Relaxed structures: I41/amd YPO4(110) on I41/amd HfSiO4(110)

1 cell of YPO4(110) on 1 of HfSiO4(110), with [1-1-1] along [1-1-1]; the film is strained by −1.0% and −4.4% in the plane and +4.1% along its normal. The learned potential PET-MAD placed the film on the substrate, for up to three pairs of terminations. DFT then relaxed up to 6 Å on each side of the interface, with the rest of the substrate held and the rest of the film rigid, and the same atoms of each slab alone.

The interface (8 Hf, 64 O, 8 P, 8 Si and 8 Y atoms), relaxed in r2SCAN+rVV10:
96
Lattice="5.5123 0 0 -2.2875 5.0152 0 0 0 51.84" pbc="T T F"
O 4.168 1.078 6.801
O -0.925 3.926 6.785
Si -1.143 2.507 7.582
Hf 0.467 5.013 7.843
O 3.02 2.213 8.534
O 0.192 2.814 8.552
O 1.317 0.427 9.228
O 1.898 4.593 9.239
Si 5.511 0.001 10.083
Hf 1.612 2.509 10.05
O -0.131 1.361 10.94
O 3.36 3.653 10.935
O 2.62 1.363 11.527
O 0.606 3.65 11.53
Si 2.756 0 12.393
Hf -1.144 2.508 12.393
O 4.06 0.442 13.25
O -0.835 4.574 13.25
O 0.308 2.066 13.853
O 2.916 2.949 13.853
Hf 0 0 14.711
Si 1.612 2.508 14.711
O 1.752 1.138 15.569
O 1.473 3.877 15.569
O 4.508 1.138 16.171
O -1.283 3.877 16.171
Hf 2.756 0 17.029
Si -1.144 2.508 17.029
O 3.064 2.066 17.887
O 0.16 2.949 17.887
O 1.304 0.442 18.489
O 1.921 4.574 18.489
Si 0 0 19.347
Hf 1.612 2.508 19.347
O -0.142 1.367 20.204
O 3.366 3.648 20.204
O 2.615 1.363 20.816
O 0.611 3.652 20.817
Si 2.756 0 21.682
Hf -1.144 2.508 21.669
O 4.065 0.439 22.54
O -0.84 4.577 22.54
O 0.3 2.084 23.125
O 2.924 2.931 23.124
Hf 0 0 23.991
Si 1.612 2.507 23.992
O 1.698 1.128 24.836
O 1.528 3.886 24.836
O 4.566 1.246 25.534
O -1.34 3.768 25.533
Y 2.757 0 26.43
P -1.143 2.507 26.4
O 3.139 2.177 27.252
O 0.085 2.838 27.252
O 1.232 0.336 28.122
O 1.993 4.679 28.123
Y 1.613 2.508 28.96
P -2.287 5.015 28.974
O -0.197 1.265 29.824
O 3.425 3.748 29.823
O 2.555 1.262 30.644
O 0.67 3.753 30.645
P 2.756 0 31.5
Y -1.143 2.506 31.5
O 3.984 0.34 32.354
O -0.761 4.676 32.353
O 0.384 2.17 33.175
O 2.843 2.848 33.172
Y 0.001 0.001 34.026
P 1.615 2.506 34.026
O 1.818 1.245 34.876
O 1.415 3.763 34.883
O 4.57 1.248 35.7
O -1.344 3.767 35.699
P -1.144 2.508 36.552
Y 0.47 5.013 36.552
O 3.139 2.168 37.405
O 0.084 2.848 37.406
O 1.23 0.34 38.224
O 1.997 4.677 38.227
Y 1.613 2.508 39.078
P -2.285 5.014 39.078
O -0.195 1.256 39.937
O 3.427 3.753 39.932
O 2.568 1.261 40.75
O 0.662 3.749 40.756
P 2.756 0 41.597
Y -1.143 2.505 41.631
O 4 0.318 42.443
O -0.779 4.699 42.438
O 2.877 2.77 43.349
O 0.342 2.246 43.359
Y -2.286 5.014 44.06
P 1.614 2.506 44.252
O 1.672 1.206 45.052
O 1.563 3.804 45.058

The strained slab of I41/amd YPO4(110) alone (32 O, 8 P and 8 Y atoms), relaxed in r2SCAN+rVV10:
48
Lattice="5.5123 0 0 -2.2875 5.0152 0 0 0 33.6" pbc="T T F"
O -1.184 3.798 7.041
O 4.425 1.203 7.056
P 4.369 2.505 7.854
Y 0.468 5.013 8.021
O 3.091 2.25 8.737
O 0.119 2.77 8.756
O 1.243 0.32 9.646
O 1.974 4.698 9.654
Y 1.612 2.507 10.467
P 3.225 5.014 10.494
O -0.189 1.261 11.344
O 3.42 3.747 11.337
O 2.558 1.261 12.16
O 0.669 3.752 12.162
P 2.756 0 13.017
Y -1.142 2.505 13.016
O 3.985 0.339 13.871
O -0.76 4.675 13.869
O 0.385 2.169 14.691
O 2.843 2.847 14.688
Y 0.001 0 15.542
P 1.616 2.506 15.543
O 1.818 1.244 16.392
O 1.416 3.763 16.399
O 4.571 1.248 17.216
O -1.344 3.766 17.215
P -1.143 2.507 18.069
Y 0.47 5.013 18.068
O 3.14 2.167 18.921
O 0.085 2.847 18.923
O 1.231 0.34 19.74
O 1.997 4.676 19.743
Y 1.614 2.508 20.594
P -2.284 5.013 20.595
O 3.427 3.752 21.448
O -0.194 1.256 21.454
O 2.569 1.261 22.266
O 0.663 3.748 22.273
Y -1.143 2.505 23.148
P 0.469 5.014 23.114
O 4.001 0.318 23.959
O -0.778 4.698 23.954
O 0.343 2.246 24.875
O 2.878 2.769 24.866
Y -2.286 5.014 25.576
P 1.614 2.506 25.768
O 1.673 1.205 26.569
O 1.563 3.803 26.574
